Relaxed structures from a DFT study of CHNC(CH3)NC adsorbed on Ir(111)

They can include metastable forms and reference structures, such as a clean host or a free molecule. Learned potentials proposed many of the starting structures, and made any amorphous part.

A slab (C4H4Ir96N2), relaxed in rev-vdW-DF2 with the first 64 atoms held:
106
Lattice="10.9144 0 0 -5.4572 9.4522 0 0 0 30" pbc="T T F"
Ir 1.364 0.788 6
Ir 4.093 0.788 6
Ir 6.822 0.788 6
Ir 9.55 0.788 6
Ir 0 3.151 6
Ir 2.729 3.151 6
Ir 5.457 3.151 6
Ir 8.186 3.151 6
Ir -1.364 5.514 6
Ir 1.364 5.514 6
Ir 4.093 5.514 6
Ir 6.822 5.514 6
Ir -2.729 7.877 6
Ir 0 7.877 6
Ir 2.729 7.877 6
Ir 5.457 7.877 6
Ir 0 0 8.228
Ir 2.729 0 8.228
Ir 5.457 0 8.228
Ir 8.186 0 8.228
Ir -1.364 2.363 8.228
Ir 1.364 2.363 8.228
Ir 4.093 2.363 8.228
Ir 6.822 2.363 8.228
Ir -2.729 4.726 8.228
Ir 0 4.726 8.228
Ir 2.729 4.726 8.228
Ir 5.457 4.726 8.228
Ir -4.093 7.089 8.228
Ir -1.364 7.089 8.228
Ir 1.364 7.089 8.228
Ir 4.093 7.089 8.228
Ir 0 1.575 10.456
Ir 2.729 1.575 10.456
Ir 5.457 1.575 10.456
Ir 8.186 1.575 10.456
Ir -1.364 3.938 10.456
Ir 1.364 3.938 10.456
Ir 4.093 3.938 10.456
Ir 6.822 3.938 10.456
Ir -2.729 6.301 10.456
Ir 0 6.301 10.456
Ir 2.729 6.301 10.456
Ir 5.457 6.301 10.456
Ir -4.093 8.665 10.456
Ir -1.364 8.665 10.456
Ir 1.364 8.665 10.456
Ir 4.093 8.665 10.456
Ir 1.364 0.788 12.684
Ir 4.093 0.788 12.684
Ir 6.822 0.788 12.684
Ir 9.55 0.788 12.684
Ir 0 3.151 12.684
Ir 2.729 3.151 12.684
Ir 5.457 3.151 12.684
Ir 8.186 3.151 12.684
Ir -1.364 5.514 12.684
Ir 1.364 5.514 12.684
Ir 4.093 5.514 12.684
Ir 6.822 5.514 12.684
Ir -2.729 7.877 12.684
Ir 0 7.877 12.684
Ir 2.729 7.877 12.684
Ir 5.457 7.877 12.684
Ir 0.004 0.002 14.916
Ir 2.724 0.009 14.902
Ir 5.462 -0.001 14.895
Ir 8.202 0.004 14.912
Ir -1.357 2.355 14.909
Ir 1.363 2.36 14.909
Ir 4.087 2.363 14.903
Ir 6.824 2.357 14.898
Ir -2.725 4.718 14.894
Ir 0.003 4.709 14.903
Ir 2.733 4.711 14.907
Ir 5.458 4.726 14.899
Ir -4.095 7.092 14.891
Ir -1.361 7.088 14.896
Ir 1.371 7.085 14.896
Ir 4.093 7.094 14.897
Ir 0.022 1.576 17.146
Ir 5.473 1.565 17.083
Ir 6.843 3.923 17.077
Ir -1.399 3.981 17.073
Ir 4.152 3.959 17.077
Ir -2.727 6.292 17.079
Ir 0.013 6.286 17.083
Ir 2.736 6.3 17.078
Ir 5.463 6.31 17.078
Ir -4.057 8.601 17.075
Ir 1.326 8.631 17.076
Ir -1.361 8.656 17.081
Ir 2.811 1.548 17.172
Ir 8.168 1.538 17.195
Ir 1.388 3.991 17.174
Ir 4.064 8.648 17.195
C 1.486 2.409 18.441
C 9.11 0.526 18.802
N -0.617 1.203 19.001
H 8.537 0.195 19.679
N 1.25 2.267 19.744
C 0.127 1.62 20.049
C -0.306 1.362 21.452
H 10.501 0.281 21.631
H 9.632 1.831 21.648
H 0.435 1.771 22.145

A slab (C4H4Ir96N2), relaxed in rev-vdW-DF2 with the first 64 atoms held:
106
Lattice="10.9144 0 0 -5.4572 9.4522 0 0 0 30" pbc="T T F"
Ir 1.364 0.788 6
Ir 4.093 0.788 6
Ir 6.822 0.788 6
Ir 9.55 0.788 6
Ir 0 3.151 6
Ir 2.729 3.151 6
Ir 5.457 3.151 6
Ir 8.186 3.151 6
Ir -1.364 5.514 6
Ir 1.364 5.514 6
Ir 4.093 5.514 6
Ir 6.822 5.514 6
Ir -2.729 7.877 6
Ir 0 7.877 6
Ir 2.729 7.877 6
Ir 5.457 7.877 6
Ir 0 0 8.228
Ir 2.729 0 8.228
Ir 5.457 0 8.228
Ir 8.186 0 8.228
Ir -1.364 2.363 8.228
Ir 1.364 2.363 8.228
Ir 4.093 2.363 8.228
Ir 6.822 2.363 8.228
Ir -2.729 4.726 8.228
Ir 0 4.726 8.228
Ir 2.729 4.726 8.228
Ir 5.457 4.726 8.228
Ir -4.093 7.089 8.228
Ir -1.364 7.089 8.228
Ir 1.364 7.089 8.228
Ir 4.093 7.089 8.228
Ir 0 1.575 10.456
Ir 2.729 1.575 10.456
Ir 5.457 1.575 10.456
Ir 8.186 1.575 10.456
Ir -1.364 3.938 10.456
Ir 1.364 3.938 10.456
Ir 4.093 3.938 10.456
Ir 6.822 3.938 10.456
Ir -2.729 6.301 10.456
Ir 0 6.301 10.456
Ir 2.729 6.301 10.456
Ir 5.457 6.301 10.456
Ir -4.093 8.665 10.456
Ir -1.364 8.665 10.456
Ir 1.364 8.665 10.456
Ir 4.093 8.665 10.456
Ir 1.364 0.788 12.684
Ir 4.093 0.788 12.684
Ir 6.822 0.788 12.684
Ir 9.55 0.788 12.684
Ir 0 3.151 12.684
Ir 2.729 3.151 12.684
Ir 5.457 3.151 12.684
Ir 8.186 3.151 12.684
Ir -1.364 5.514 12.684
Ir 1.364 5.514 12.684
Ir 4.093 5.514 12.684
Ir 6.822 5.514 12.684
Ir -2.729 7.877 12.684
Ir 0 7.877 12.684
Ir 2.729 7.877 12.684
Ir 5.457 7.877 12.684
Ir -1.363 2.363 14.897
Ir 1.363 2.365 14.898
Ir 4.096 2.369 14.89
Ir 6.827 2.373 14.898
Ir -2.724 4.745 14.905
Ir 0.003 4.726 14.892
Ir 2.747 4.732 14.904
Ir 5.466 4.756 14.926
Ir -4.087 7.085 14.907
Ir -1.372 7.077 14.915
Ir 1.373 7.087 14.907
Ir 4.103 7.086 14.911
Ir -2.726 9.444 14.886
Ir 0.003 9.442 14.893
Ir 2.732 9.437 14.897
Ir 5.459 9.432 14.901
Ir 0.009 1.565 17.079
Ir 2.742 1.576 17.076
Ir 5.464 1.568 17.08
Ir 8.199 1.568 17.078
Ir -1.336 3.911 17.082
Ir 1.376 3.93 17.084
Ir 4.1 3.882 17.077
Ir 6.836 3.89 17.062
Ir 0.014 6.282 17.085
Ir -4.052 8.718 17.057
Ir -1.357 8.67 17.074
Ir 1.326 8.685 17.075
Ir 2.674 6.269 17.169
Ir 5.501 6.277 17.23
Ir 4.078 8.716 17.165
Ir -2.681 6.27 17.264
C 3.969 7.12 18.424
C -3.349 6.35 19.096
N 6.238 6.363 19.133
N 4.17 7.114 19.762
H -2.773 6.466 20.026
C 5.361 6.75 20.146
C 5.817 6.789 21.563
H -4.343 7.58 21.703
H 6.276 5.833 21.855
H 4.962 7.002 22.212

A slab (C4H4Ir96N2), relaxed in rev-vdW-DF2 with the first 64 atoms held:
106
Lattice="10.9144 0 0 -5.4572 9.4522 0 0 0 30" pbc="T T F"
Ir 1.364 0.788 6
Ir 4.093 0.788 6
Ir 6.822 0.788 6
Ir 9.55 0.788 6
Ir 0 3.151 6
Ir 2.729 3.151 6
Ir 5.457 3.151 6
Ir 8.186 3.151 6
Ir -1.364 5.514 6
Ir 1.364 5.514 6
Ir 4.093 5.514 6
Ir 6.822 5.514 6
Ir -2.729 7.877 6
Ir 0 7.877 6
Ir 2.729 7.877 6
Ir 5.457 7.877 6
Ir 0 0 8.228
Ir 2.729 0 8.228
Ir 5.457 0 8.228
Ir 8.186 0 8.228
Ir -1.364 2.363 8.228
Ir 1.364 2.363 8.228
Ir 4.093 2.363 8.228
Ir 6.822 2.363 8.228
Ir -2.729 4.726 8.228
Ir 0 4.726 8.228
Ir 2.729 4.726 8.228
Ir 5.457 4.726 8.228
Ir -4.093 7.089 8.228
Ir -1.364 7.089 8.228
Ir 1.364 7.089 8.228
Ir 4.093 7.089 8.228
Ir 0 1.575 10.456
Ir 2.729 1.575 10.456
Ir 5.457 1.575 10.456
Ir 8.186 1.575 10.456
Ir -1.364 3.938 10.456
Ir 1.364 3.938 10.456
Ir 4.093 3.938 10.456
Ir 6.822 3.938 10.456
Ir -2.729 6.301 10.456
Ir 0 6.301 10.456
Ir 2.729 6.301 10.456
Ir 5.457 6.301 10.456
Ir -4.093 8.665 10.456
Ir -1.364 8.665 10.456
Ir 1.364 8.665 10.456
Ir 4.093 8.665 10.456
Ir 1.364 0.788 12.684
Ir 4.093 0.788 12.684
Ir 6.822 0.788 12.684
Ir 9.55 0.788 12.684
Ir 0 3.151 12.684
Ir 2.729 3.151 12.684
Ir 5.457 3.151 12.684
Ir 8.186 3.151 12.684
Ir -1.364 5.514 12.684
Ir 1.364 5.514 12.684
Ir 4.093 5.514 12.684
Ir 6.822 5.514 12.684
Ir -2.729 7.877 12.684
Ir 0 7.877 12.684
Ir 2.729 7.877 12.684
Ir 5.457 7.877 12.684
Ir -1.356 2.354 14.9
Ir 1.375 2.364 14.908
Ir 4.093 2.365 14.905
Ir 6.822 2.355 14.898
Ir 0.018 4.723 14.901
Ir 2.731 4.71 14.889
Ir 5.444 4.717 14.899
Ir 8.187 4.717 14.899
Ir -1.352 7.082 14.891
Ir 1.382 7.082 14.92
Ir 4.086 7.08 14.922
Ir 6.815 7.081 14.89
Ir -2.727 9.448 14.896
Ir 0.001 9.45 14.892
Ir 2.732 9.44 14.906
Ir 5.456 9.446 14.891
Ir 2.738 1.511 17.07
Ir 0.002 1.553 17.076
Ir 5.472 1.555 17.083
Ir 8.192 1.621 17.082
Ir -1.334 3.922 17.08
Ir 6.819 3.929 17.078
Ir -2.718 6.291 17.076
Ir -0.046 6.283 17.074
Ir 5.524 6.277 17.075
Ir -4.092 8.643 17.077
Ir -1.346 8.643 17.075
Ir 1.378 3.896 17.193
Ir 4.106 3.893 17.19
Ir 2.738 6.317 17.162
Ir 1.347 8.696 17.195
Ir 4.132 8.686 17.195
C 2.732 8.004 18.503
C 2.744 4.18 18.785
N 2.742 5.548 18.996
H 2.743 3.516 19.661
N 2.734 7.681 19.79
C 2.741 6.381 20.066
C 2.741 5.843 21.456
H 1.838 5.239 21.635
H 3.615 5.193 21.621
H 2.768 6.671 22.17

A slab (C4H4Ir96N2), relaxed in rev-vdW-DF2 with the first 64 atoms held:
106
Lattice="10.9144 0 0 -5.4572 9.4522 0 0 0 30" pbc="T T F"
Ir 1.364 0.788 6
Ir 4.093 0.788 6
Ir 6.822 0.788 6
Ir 9.55 0.788 6
Ir 0 3.151 6
Ir 2.729 3.151 6
Ir 5.457 3.151 6
Ir 8.186 3.151 6
Ir -1.364 5.514 6
Ir 1.364 5.514 6
Ir 4.093 5.514 6
Ir 6.822 5.514 6
Ir -2.729 7.877 6
Ir 0 7.877 6
Ir 2.729 7.877 6
Ir 5.457 7.877 6
Ir 0 0 8.228
Ir 2.729 0 8.228
Ir 5.457 0 8.228
Ir 8.186 0 8.228
Ir -1.364 2.363 8.228
Ir 1.364 2.363 8.228
Ir 4.093 2.363 8.228
Ir 6.822 2.363 8.228
Ir -2.729 4.726 8.228
Ir 0 4.726 8.228
Ir 2.729 4.726 8.228
Ir 5.457 4.726 8.228
Ir -4.093 7.089 8.228
Ir -1.364 7.089 8.228
Ir 1.364 7.089 8.228
Ir 4.093 7.089 8.228
Ir 0 1.575 10.456
Ir 2.729 1.575 10.456
Ir 5.457 1.575 10.456
Ir 8.186 1.575 10.456
Ir -1.364 3.938 10.456
Ir 1.364 3.938 10.456
Ir 4.093 3.938 10.456
Ir 6.822 3.938 10.456
Ir -2.729 6.301 10.456
Ir 0 6.301 10.456
Ir 2.729 6.301 10.456
Ir 5.457 6.301 10.456
Ir -4.093 8.665 10.456
Ir -1.364 8.665 10.456
Ir 1.364 8.665 10.456
Ir 4.093 8.665 10.456
Ir 1.364 0.788 12.684
Ir 4.093 0.788 12.684
Ir 6.822 0.788 12.684
Ir 9.55 0.788 12.684
Ir 0 3.151 12.684
Ir 2.729 3.151 12.684
Ir 5.457 3.151 12.684
Ir 8.186 3.151 12.684
Ir -1.364 5.514 12.684
Ir 1.364 5.514 12.684
Ir 4.093 5.514 12.684
Ir 6.822 5.514 12.684
Ir -2.729 7.877 12.684
Ir 0 7.877 12.684
Ir 2.729 7.877 12.684
Ir 5.457 7.877 12.684
Ir 2.722 -0.001 14.892
Ir -1.353 2.353 14.896
Ir 1.37 2.363 14.907
Ir 4.092 2.368 14.897
Ir 6.825 2.357 14.898
Ir 0.015 4.724 14.897
Ir 2.733 4.717 14.895
Ir 5.446 4.719 14.897
Ir 8.189 4.717 14.905
Ir -1.354 7.079 14.894
Ir 1.394 7.076 14.918
Ir 4.096 7.084 14.925
Ir 6.815 7.081 14.888
Ir 0.01 9.445 14.904
Ir 2.744 9.442 14.908
Ir 5.441 9.435 14.925
Ir 2.74 1.518 17.064
Ir 0.009 1.586 17.08
Ir 5.467 1.562 17.084
Ir 8.191 1.597 17.078
Ir -1.337 3.927 17.078
Ir 6.821 3.926 17.078
Ir -2.712 6.292 17.079
Ir -0.016 6.299 17.073
Ir 2.724 6.311 17.119
Ir 5.524 6.27 17.063
Ir -4.06 8.644 17.075
Ir -1.358 8.645 17.076
Ir 1.333 8.68 17.072
Ir 1.373 3.916 17.2
Ir 4.114 3.883 17.198
Ir 4.122 8.698 17.309
C 2.715 4.188 18.758
N 2.845 5.568 19.019
C 3.774 8.099 18.995
H 2.722 3.508 19.62
C 3.188 6.179 20.135
N 3.553 7.497 20.057
C 3.27 5.48 21.449
H 4.246 4.973 21.544
H 2.482 4.723 21.553
H 3.187 6.212 22.259

A slab (C4H4Ir96N2), relaxed in rev-vdW-DF2 with the first 64 atoms held:
106
Lattice="10.9144 0 0 -5.4572 9.4522 0 0 0 30" pbc="T T F"
Ir 1.364 0.788 6
Ir 4.093 0.788 6
Ir 6.822 0.788 6
Ir 9.55 0.788 6
Ir 0 3.151 6
Ir 2.729 3.151 6
Ir 5.457 3.151 6
Ir 8.186 3.151 6
Ir -1.364 5.514 6
Ir 1.364 5.514 6
Ir 4.093 5.514 6
Ir 6.822 5.514 6
Ir -2.729 7.877 6
Ir 0 7.877 6
Ir 2.729 7.877 6
Ir 5.457 7.877 6
Ir 0 0 8.228
Ir 2.729 0 8.228
Ir 5.457 0 8.228
Ir 8.186 0 8.228
Ir -1.364 2.363 8.228
Ir 1.364 2.363 8.228
Ir 4.093 2.363 8.228
Ir 6.822 2.363 8.228
Ir -2.729 4.726 8.228
Ir 0 4.726 8.228
Ir 2.729 4.726 8.228
Ir 5.457 4.726 8.228
Ir -4.093 7.089 8.228
Ir -1.364 7.089 8.228
Ir 1.364 7.089 8.228
Ir 4.093 7.089 8.228
Ir 0 1.575 10.456
Ir 2.729 1.575 10.456
Ir 5.457 1.575 10.456
Ir 8.186 1.575 10.456
Ir -1.364 3.938 10.456
Ir 1.364 3.938 10.456
Ir 4.093 3.938 10.456
Ir 6.822 3.938 10.456
Ir -2.729 6.301 10.456
Ir 0 6.301 10.456
Ir 2.729 6.301 10.456
Ir 5.457 6.301 10.456
Ir -4.093 8.665 10.456
Ir -1.364 8.665 10.456
Ir 1.364 8.665 10.456
Ir 4.093 8.665 10.456
Ir 1.364 0.788 12.684
Ir 4.093 0.788 12.684
Ir 6.822 0.788 12.684
Ir 9.55 0.788 12.684
Ir 0 3.151 12.684
Ir 2.729 3.151 12.684
Ir 5.457 3.151 12.684
Ir 8.186 3.151 12.684
Ir -1.364 5.514 12.684
Ir 1.364 5.514 12.684
Ir 4.093 5.514 12.684
Ir 6.822 5.514 12.684
Ir -2.729 7.877 12.684
Ir 0 7.877 12.684
Ir 2.729 7.877 12.684
Ir 5.457 7.877 12.684
Ir 2.729 0 14.886
Ir 5.451 0.005 14.891
Ir -1.353 2.363 14.897
Ir 1.378 2.368 14.904
Ir 4.092 2.379 14.939
Ir 6.817 2.37 14.901
Ir -2.727 4.733 14.894
Ir -0.001 4.728 14.884
Ir 2.744 4.712 14.923
Ir 5.465 4.73 14.899
Ir -1.368 7.093 14.901
Ir 1.373 7.082 14.891
Ir 4.118 7.069 14.912
Ir 6.818 7.081 14.913
Ir -5.447 9.446 14.902
Ir 2.736 9.446 14.892
Ir 5.514 1.541 17.085
Ir -0.032 1.554 17.081
Ir 8.198 1.567 17.075
Ir -1.344 3.938 17.074
Ir 6.874 3.909 17.065
Ir -2.699 6.304 17.078
Ir 0.016 6.289 17.074
Ir 2.692 6.361 17.061
Ir -4.078 8.677 17.076
Ir -1.36 8.669 17.074
Ir 1.364 8.665 17.074
Ir 4.101 8.671 17.083
Ir 2.744 1.526 17.196
Ir 1.336 3.946 17.197
Ir 4.114 3.95 17.242
Ir 5.487 6.311 17.25
C 2.615 3.034 18.484
N 4.456 4.615 19.136
C 5.165 5.738 19.09
N 2.767 3.225 19.809
H 5.429 6.26 20.022
C 3.702 4.059 20.169
C 3.939 4.468 21.581
H 3.67 5.527 21.726
H 4.998 4.352 21.854
H 3.32 3.855 22.243
